Relaxed structures: amorphous In73Ge14Al13 oxide

A learned potential made each cell by melting and quenching, and DFT then relaxed it at 0 K.

A cell of the glass, with its volume free (Al5Ge6In29O63), relaxed in r2SCAN+rVV10:
103
Lattice="11.015 0 0 0 11.015 0 0 0 11.015" pbc="T T T"
O 6.216 2.403 0.225
In 10.024 9.102 0.245
O 8.568 3.606 0.496
O 8.771 7.41 0.616
O 0.853 8.034 0.718
In 7.651 0.706 0.801
O 11.011 10.785 0.798
In 10.604 3.314 0.937
O 5.095 5.786 0.92
Al 4.285 7.667 1.008
In 6.916 4.797 1.109
In 2.007 0.188 1.278
Al 3.444 5.235 1.283
O 3.437 9.401 1.323
O 8.626 10.007 1.646
O 5.881 0.343 1.83
In 4.794 2.252 1.847
O 5.717 8.468 1.769
O 3.017 6.788 1.979
O 0.72 1.933 2.104
Al 4.848 9.996 2.22
O 8.835 1.664 2.308
O 3.419 3.798 2.276
In 7.713 8.145 2.32
O 0.282 4.646 2.483
O 3.429 0.94 2.646
In 10.391 0.195 2.727
O 7.841 5.966 2.724
In 1.464 8.071 2.72
O 6.465 3.459 2.83
O 1.493 10.219 3.148
O 10.33 7.747 3.329
In 1.691 3.323 3.394
Ge 7.849 2.486 3.492
In 9.926 5.695 3.652
O 4.459 9.981 3.986
Al 2.797 0.129 4.134
O 8.847 3.746 4.228
O 7.616 9.064 4.202
O 5.055 6.061 4.291
O 6.976 1.419 4.543
In 6.911 5.211 4.49
O 1.987 7.445 4.623
O 10.18 10.828 4.733
O 1.915 1.693 4.773
In 9.578 8.851 4.963
O 2.454 4.451 5.117
In 6.376 10.368 5.2
O 8.414 6.531 5.294
Ge 3.961 5.353 5.431
In 3.569 8.527 5.387
O 10.803 5.239 5.598
O 2.418 10.307 5.68
O 4.515 1.196 6.055
In 0.587 0.46 6.177
O 4.75 4.032 6.307
O 7.323 4.052 6.304
In 2.999 2.691 6.39
In 1.184 6.565 6.402
In 6.31 2.163 6.467
In 9.494 3.895 6.468
O 3.484 6.652 6.56
O 10.9 8.24 6.595
O 5.165 9.264 6.588
O 10.489 2.146 6.821
O 7.24 0.341 6.906
Ge 8.038 7.104 6.899
O 8.442 8.844 6.919
O 6.371 6.663 7.246
In 3.764 10.786 7.47
O 2.133 1.133 7.604
O 10.526 10.693 7.867
In 6.266 4.731 8.109
O 2.991 8.967 8.082
Ge 10.137 8.979 8.07
O 8.996 6.502 8.245
O 2.568 3.565 8.311
In 4.63 7.676 8.362
O 5.753 2.775 8.459
O 8.785 3.477 8.463
O 1.612 6.132 8.482
In 7.064 10.294 8.64
In 9.671 1.51 8.693
O 4.533 5.576 8.901
Ge 2.895 5.071 9.112
O 5.135 0.255 9.177
O 0.251 8.384 9.359
O 6.216 8.564 9.396
O 8.879 9.178 9.402
In 1.916 1.933 9.527
O 8.069 0.736 9.808
Ge 5.206 1.885 9.861
Al 8.859 4.407 9.924
In 7.774 7.341 9.863
O 7.278 5.288 9.975
In 2.232 9.056 10.034
O -0.001 2.248 10.143
O 2.324 0.043 10.273
In 0.667 6.469 10.388
O 3.657 7.607 10.353
O 10.405 4.98 10.47
O 3.704 2.355 10.672
O 2.374 5.028 10.828

A cell of the glass, with its volume free (Al5Ge5In29O61), relaxed in r2SCAN+rVV10:
100
Lattice="10.7117 0 0 0 10.7117 0 0 0 10.7117" pbc="T T T"
In 4.632 5.223 0.02
In 3.69 1.857 0.174
In 6.595 8.354 0.333
O 1.122 6.066 0.361
O 3.855 10.319 0.429
O 1.644 1.061 0.56
O 6.502 6.185 0.6
O 7.218 10.408 0.704
In 10.375 7.49 0.883
O 9.774 1.666 1.44
O 6.966 3.272 1.417
O 8.388 8.181 1.565
O 5.006 8.183 1.69
O 1.337 3.465 1.774
In 6.209 1.255 1.874
O 9.504 5.32 1.904
O 4.075 5.037 2.045
Ge 3.881 9.588 2.049
O 4.339 2.266 2.157
O 2.596 8.277 2.288
O 0.128 10.112 2.313
In 7.692 6.293 2.378
In 8.759 10.238 2.369
In 0.951 1.444 2.604
In 8.694 3.204 2.593
Ge 2.541 4.26 2.708
O 0.093 7.612 2.95
O 5.228 10.463 3.039
O 2.572 10.629 3.025
Ge 1.226 9.004 3.187
O 7.826 1.313 3.306
In 4.253 6.889 3.28
In 5.473 3.884 3.376
In 10.672 5.613 3.743
O 2.099 5.722 3.654
O 7.385 4.625 3.817
O 10.2 3.553 3.888
O 6.506 7.161 3.875
In 3.818 1.25 4.109
O 2.897 3.24 4.132
O 8.328 9.524 4.246
O 4.195 8.543 4.494
O 0.705 1.381 4.632
O 5.571 2.242 4.59
In 6.274 9.145 4.59
O 4.688 5.355 4.696
O 1.126 9.051 4.98
O 9.321 6.49 5.091
Al 0.004 2.833 5.448
In 7.297 1.605 5.503
In 7.178 6.036 5.601
In 9.566 8.572 5.628
In 2.893 4.873 5.71
O 0.765 4.528 5.786
O 3.339 0.344 5.926
In 2.997 8.689 6.134
O 9.056 2.42 6.178
In 1.185 0.229 6.332
O 6.352 10.524 6.251
O 7.484 8.119 6.491
O 9.925 10.311 6.886
In 10.16 5.62 7.015
O 2.985 6.699 7.037
O 0.759 2.18 7.086
O 4.907 8.482 7.126
O 5.586 5.634 7.216
O 6.094 2.431 7.25
O 3.635 3.708 7.304
O 8.168 5.246 7.321
O 10.688 7.605 7.311
In 4.619 0.948 7.458
Al 5.354 3.928 7.743
Ge 6.589 9.173 7.697
O 2.036 9.54 7.771
In 9.595 1.546 8.033
Ge 4.652 6.948 7.959
In 1.974 3.21 8.547
O 0.785 5.044 8.557
In 9.919 8.986 8.715
O 7.935 9.786 8.797
O 5.616 10.364 8.776
O 3.063 1.295 8.878
O 6.29 7.64 8.986
In 1.671 6.843 9.086
In 7.664 5.933 9.253
O 8.074 1.757 9.435
O 6.011 4.238 9.392
O 10.523 0.168 9.48
O 3.796 6.731 9.511
Al 6.954 0.406 9.733
O 0.155 2.763 9.665
O 9.236 7.227 9.788
In 2.137 10.229 9.761
O 0.931 8.545 10.111
O 3.227 3.786 10.22
O 8.551 4.289 10.161
Al 7.179 3.112 10.284
O 5.838 1.727 10.446
Al 0.005 1.385 10.701
In 10.547 4.545 10.674

A cell of the glass, with its volume free (Al5Ge6In29O63), relaxed in r2SCAN+rVV10:
103
Lattice="10.9408 0 0 0 10.9408 0 0 0 10.9408" pbc="T T T"
O 2.08 0.395 0.041
O 8.403 3.769 0.114
O 0.803 5.573 0.133
O 6.073 4.826 0.214
O 0.312 3.238 0.258
O 8.871 6.234 0.313
In 3.707 1.977 0.591
O 1.47 8.604 0.709
O 8.064 9.444 0.802
In 0.45 1.362 1.119
Al 1.778 4.127 1.129
In 5.979 9.217 1.149
In 3.091 9.898 1.22
O 4.782 0.201 1.28
In 9.944 4.704 1.297
Al 8.498 7.737 1.253
O 4.146 8.118 1.403
In 4.966 6.197 1.473
O 10.441 10.475 1.482
O 6.829 7.312 1.725
In 6.919 3.449 1.771
O 2.926 5.467 1.81
O 2.158 2.391 2.069
In 8.669 0.226 2.396
O 9.873 2.038 2.431
O 4.909 2.618 2.391
O 7.16 1.548 2.468
In 0.453 8.943 2.548
O 9.603 7.851 2.642
O 0.574 4.459 2.674
Al 5.564 0.878 2.75
O 8.566 4.444 2.902
O 5.886 5.043 2.931
O 6.46 10.101 3.045
O 2.139 10.265 3.053
O 1.588 7.62 3.689
In 1.865 5.656 3.764
In 2.503 1.257 3.911
O 4.46 0.454 4.032
In 7.497 5.96 3.962
In 10.175 3.296 4.071
In 4.919 3.771 4.286
O 7.403 7.977 4.521
O 4.618 8.235 4.534
Ge 6.111 9.151 4.535
O 8.972 10.731 4.49
O 0.511 1.58 4.656
In 9.499 8.267 4.895
In 2.643 8.959 4.885
O 0.314 9.537 4.889
O 3.476 5.204 4.964
O 9.34 6.207 5.023
Ge 10.545 0.188 5.209
O 6.305 2.499 5.238
O 3.439 2.534 5.329
O 0.713 4.552 5.479
O 6.37 5.184 5.569
O 2.631 10.841 5.848
In 5.057 1.037 5.938
O 9.221 3.793 5.949
O 6.324 10.307 5.856
In 4.744 6.403 6.218
Ge 10.208 5.358 6.325
In 2.52 3.883 6.622
O 0.188 7.029 6.564
O 2.903 7.58 6.588
In 7.238 3.619 6.724
O 10.031 0.613 6.846
O 9.031 8.823 6.811
In 8.044 10.631 6.993
O 5.844 7.789 7.149
Ge 2.581 0.532 7.482
O 4.393 4.502 7.487
Ge 1.598 7.004 7.594
O 1.687 2.081 7.657
O 7.218 1.546 7.77
O 4.291 0.613 7.867
O 1.747 5.265 8.081
O 9.73 5.563 8.111
Al 0.047 1.198 8.266
O 1.259 10.657 8.269
In 8.912 7.586 8.404
O 10.227 2.783 8.59
O 7.243 4.161 8.796
O 7.484 9.853 8.873
O 1.621 7.849 9.121
In 5.427 7.919 9.064
In 5.925 0.447 9.405
In 0.314 4.4 9.362
O 7.235 6.842 9.439
In 8.384 2.359 9.459
In 4.617 4.258 9.515
O 10.159 0.376 9.7
O 9.733 8.718 9.932
In 0.667 9.634 9.991
O 5.183 2.272 10.092
O 4.252 6.414 10.079
Ge 7.581 5.274 10.238
O 5.039 9.59 10.171
Al 8.683 10.242 10.194
O 7.716 0.816 10.64
O 2.9 3.743 10.668
In 2.399 6.88 10.936

A cell of the glass, with its volume free (Al6Ge5In28O61), relaxed in r2SCAN+rVV10:
100
Lattice="10.8523 0 0 0 10.8523 0 0 0 10.8523" pbc="T T T"
In 8.974 1.235 0.13
In 1.171 3.389 0.379
In 2.318 8.67 0.441
In 4.152 5.36 0.63
In 10.068 6.366 0.637
O 1.14 10.731 0.861
O 9.231 9.938 0.977
O 0.454 8.072 1.149
O 8.772 4.699 1.197
Al 5.329 8.832 1.22
Ge 5.949 2.018 1.268
O 10.495 2.225 1.254
O 0.823 5.228 1.314
O 5.44 7.047 1.431
O 3.826 9.665 1.391
O 5.25 3.619 1.467
O 7.672 1.956 1.588
Al 10.836 9.65 1.67
In 7.175 5.793 1.773
O 2.332 2.665 1.987
O 8.832 7.094 2.511
In 9.303 3.283 2.689
O 3.505 5.318 2.727
O 6.116 9.358 2.688
In 1.149 1.168 2.766
O 5.269 1.352 2.806
In 8.124 9.022 2.81
In 3.9 3.135 3.213
In 1.433 5.275 3.275
O 0.419 10.063 3.295
O 8.592 0.034 3.464
O 6.293 5.538 3.647
In 4.302 10.378 3.602
In 4.771 6.907 3.706
O 3.473 8.495 3.771
O 10.445 1.904 3.953
In 7.114 1.207 4.129
O 7.806 3.083 4.132
O 10.286 4.661 4.082
O 2.748 0.888 4.246
O 0.861 7.004 4.187
In 9.676 6.707 4.493
O 2.001 3.805 4.746
O 8.697 8.581 4.881
In 10.067 10.444 4.964
O 4.839 3.197 5.072
O 5.748 0.102 5.267
In 2.139 8.167 5.32
In 6.722 4.294 5.374
In 0.125 3.129 5.504
O 5.801 7.909 5.538
O 3.623 6.425 5.621
O 8.142 5.814 5.75
Al 2.259 0.695 5.982
In 3.47 4.38 6.103
O 0.419 9.059 6.104
In 7.11 9.354 6.144
O 8.422 0.151 6.296
O 0.524 0.973 6.266
O 3.037 9.987 6.266
Al 5.021 6.852 6.67
In 5.226 1.502 6.874
O 10.258 6.767 6.893
O 6.882 2.773 6.96
O 5.568 5.221 7.035
O 3.093 1.872 7.057
O 9.95 3.013 7.328
Ge 8.58 6.481 7.282
O 2.006 7.615 7.625
Ge 0.274 8.179 7.708
In 9.653 0.796 7.781
O 2.271 4.325 7.77
O 7.687 7.882 7.91
In 3.616 9.31 8.107
O 5.394 10.589 8.12
O 4.806 7.635 8.207
O 10.173 9.537 8.357
O 8.372 5.202 8.488
O 4.763 2.778 8.708
In 6.484 3.925 8.701
Ge 3.04 3.002 8.773
Ge 9.533 3.842 8.822
In 1.784 5.98 9.147
O 0.079 7.265 9.399
O 2.217 9.865 9.485
O 7.971 10.827 9.469
O 10.563 1.007 9.589
O 8.311 2.843 9.588
In 6.345 7.221 9.584
O 0.042 4.471 9.688
Al 6.22 10.703 9.67
O 2.13 1.914 9.802
In 8.996 8.978 9.919
Al 1.301 0.404 10.03
O 2.867 4.286 10.185
O 5.943 5.308 10.209
O 3.105 6.948 10.502
O 6.012 9.121 10.472
O 5.619 1.072 10.733
O 8.205 7.256 10.703

A cell of the glass, with its volume free (Al5Ge5In29O61), relaxed in r2SCAN+rVV10:
100
Lattice="10.8887 0 0 0 10.8887 0 0 0 10.8887" pbc="T T T"
In 7.1 8.282 0.011
In 8.069 0.679 0.129
O 4.879 6.437 0.063
O 1.274 4.392 0.266
O 6.707 4.22 0.384
O 9.61 5.551 0.359
O 5.248 9.343 0.405
O 2.257 9.799 0.659
Al 2.884 0.534 0.923
O 3.786 3.669 0.946
O 9.838 10.703 0.868
In 0.584 6.352 1.059
In 5.552 2.457 1.194
O 7.388 6.559 1.158
Al 8.109 4.886 1.319
O 1.447 1.455 1.496
O 9.152 3.308 1.459
O 2.685 6.932 1.588
O 0.145 8.352 1.678
O 6.936 0.999 1.803
In 4.318 5.581 1.869
In 1.842 3.565 2.115
O 4.113 0.828 2.185
O 7.408 9.026 2.158
In 5.729 10.254 2.29
In 2.075 8.763 2.517
In 9.423 9.464 2.512
O 0.497 5.192 2.893
Ge 0.643 0.928 3.023
O 7.988 4.961 3.204
In 7.316 7.064 3.212
O 5.615 3.219 3.324
O 4.17 9.155 3.254
In 9.833 3.846 3.404
O 5.317 6.47 3.444
O 3.099 4.546 3.504
O 9.959 0.33 3.6
O 1.768 10.59 3.597
O 0.669 2.554 3.656
O 9.287 7.788 3.7
O 1.68 7.849 4.327
In 3.789 0.091 4.448
Ge 4.208 3.457 4.36
O 5.881 0.313 4.708
In 4.049 7.556 4.672
In 1.242 5.866 4.842
O 3.278 2.082 4.974
In 7.033 3.816 4.992
O 8.964 2.961 5.058
O 7.396 7.488 5.377
Ge 9.226 7.689 5.496
O 10.136 6.181 5.634
In 9.7 0.974 5.665
O 5.04 4.25 5.665
O 0.784 4.123 5.83
In 1.2 9.348 5.836
O 3.406 9.373 5.812
O 3.036 6.23 5.927
O 0.913 0.525 5.98
O 9.991 9.22 5.97
Ge 6.43 0.613 6.363
In 1.663 2.397 6.467
O 7.627 5.068 6.637
O 8.097 10.871 6.638
O 6.776 2.332 6.688
In 9.881 4.407 6.932
O 5.309 7.007 6.928
Ge 7.032 6.688 7.074
O 10.361 2.236 7.275
In 4.062 5.011 7.385
O 8.612 7.559 7.454
O 1.44 8.133 7.482
In 3.607 8.179 7.523
O 5.281 10.859 7.459
O 2.877 3.318 7.885
In 8.808 9.545 8.205
O 0.068 5.647 8.422
Al 1.362 6.79 8.591
In 7.124 2.979 8.692
O 3.083 6.366 8.734
Al 10.469 1.342 8.789
O 5.458 4.332 8.837
O 10.587 10.488 8.804
O 8.816 4.272 8.879
O 6.986 6.605 9.147
O 3.733 9.299 9.157
In 9.183 6.369 9.33
In 5.13 10.817 9.531
O 8.955 1.822 9.574
O 7.28 10.037 9.626
O 0.747 2.238 9.695
In 2.664 3.115 9.923
O 6.241 1.681 10.117
Al 6.002 5.416 10.105
O 9.224 8.316 10.059
O 1.19 7.534 10.2
O 3.53 1.231 10.358
In 10.198 3.567 10.51
In 0.189 9.39 10.608
In 3.46 7.988 10.702

A cell of the glass, with its volume free (Al5Ge6In29O63), relaxed in r2SCAN+rVV10:
103
Lattice="10.9079 0 0 0 10.9079 0 0 0 10.9079" pbc="T T T"
O 6.532 5.497 0.021
O 2.207 8.914 0.046
O 4.581 0.171 0.468
O 0.114 2.935 0.472
O 10.697 5.745 0.458
Al 10.394 7.534 0.578
O 10.376 9.343 0.649
O 6.507 2.506 0.68
O 2.413 5.526 0.938
O 6.159 9.094 1.006
Al 1.141 10.117 1.045
O 2.712 2.218 1.054
O 8.598 3.977 1.142
O 8.685 7.277 1.093
In 4.009 8.982 1.225
Ge 6.799 4.232 1.262
In 9.615 1.731 1.545
O 4.936 4.179 1.607
In 4.637 1.925 1.712
O 8.325 10.783 1.785
In 1.557 3.712 1.894
O 0.156 0.289 2.289
O 0.093 7.627 2.324
O 2.387 9.973 2.334
Ge 6.773 10.007 2.405
In 9.17 5.779 2.477
In 1.84 6.577 2.718
O 7.018 5.164 2.797
O 3.828 7.435 2.837
In 9.732 9.523 2.836
O 6.468 0.918 3.086
O 0.051 4.819 3.091
In 4.966 5.66 3.152
O 5.132 9.794 3.246
O 7.748 8.757 3.267
O 8.966 2.566 3.443
O 3.071 4.846 3.574
O 3.928 1.769 3.667
O 1.344 2.504 3.712
In 1.796 0.394 3.817
Ge 7.851 1.374 4.119
O 9.166 6.615 4.523
O 8.823 0.037 4.589
In 10.615 3.425 4.592
O 1.418 6.894 4.727
In 4.185 8.566 4.711
O 10.574 9.077 4.783
In 5.053 0.537 4.937
In 2.999 3.262 4.912
O 5.847 6.646 4.881
Ge 10.667 7.367 5.124
In 7.474 8.009 5.112
O 3.211 10.343 5.267
O 6.765 1.904 5.43
O 0.764 0.618 5.685
O 5.99 9.637 5.854
O 1.302 4.081 6.144
O 3.824 7.303 6.316
In 9.961 10.525 6.346
O 3.718 1.904 6.399
O 9.746 3.096 6.431
O 3.929 4.707 6.413
Ge 5.295 5.892 6.439
In 2.056 6.076 6.583
O 6.661 4.615 6.709
O 8.505 8.677 6.734
O 10.896 6.913 6.821
In 2.302 0.347 7.109
In 7.818 2.637 7.055
Al 0.3 3.337 7.445
O 8.455 0.6 7.547
In 7.024 9.957 7.726
O 5.809 6.855 7.867
O 1.101 1.936 8.098
In 3.798 3.185 8.066
O 2.446 9.43 8.161
In 9.589 7.689 8.287
O 10.639 9.712 8.285
In 4.007 7.99 8.529
O 2.663 6.4 8.551
O 0 4.517 8.687
In 6.857 5.182 8.744
O 5.202 9.699 8.804
O 3.466 1.171 8.982
O 6.276 1.108 9.099
O 7.98 3.349 9.059
O 5.213 4.017 9.249
O 8.544 6.211 9.303
O 8.039 9.014 9.432
Al 1.23 9.273 9.423
O 2.59 3.916 9.641
Ge 4.815 0.283 9.656
O 0.256 7.687 9.764
In 1.32 5.7 9.919
In 9.522 10.47 9.931
In 1.66 2.004 10.145
Al 7.335 2.051 10.102
In 9.563 4.387 10.242
O 0.894 0.046 10.334
O 8.882 1.374 10.515
O 4.685 7.342 10.518
In 4.214 5.21 10.676
In 7.043 7.614 10.766
